Relaxed surfaces of TaPtPd4Au4 (Cmmm)

Miller indices refer to the conventional cell with roughly a = 4.0 Å, b = 20.3 Å, c = 4.0 Å. A slab's termination, or an adsorbate's site, needn't be the most stable one. Unless it was free, the lattice is the bulk crystal's, which may come from another functional.

A (010) slab (8 Au, 8 Pd, 2 Pt and 2 Ta atoms), relaxed in r2SCAN:
20
Lattice="4.0084 0 0 0 3.9938 0 0 0 32.9423" pbc="T T F"
Au 0 0 7.452
Au 2.004 1.997 7.559
Pd 2.004 0 9.554
Pd 0 1.997 9.555
Ta 0 0 11.438
Pt 2.004 1.997 11.415
Pd 2.004 0 13.295
Pd 0 1.997 13.31
Au 2.004 1.997 15.348
Au 0 0 15.416
Au 2.004 0 17.526
Au 0 1.997 17.594
Pd 0 0 19.647
Pd 2.004 1.997 19.632
Ta 2.004 0 21.504
Pt 0 1.997 21.527
Pd 0 0 23.388
Pd 2.004 1.997 23.387
Au 0 1.997 25.384
Au 2.004 0 25.49
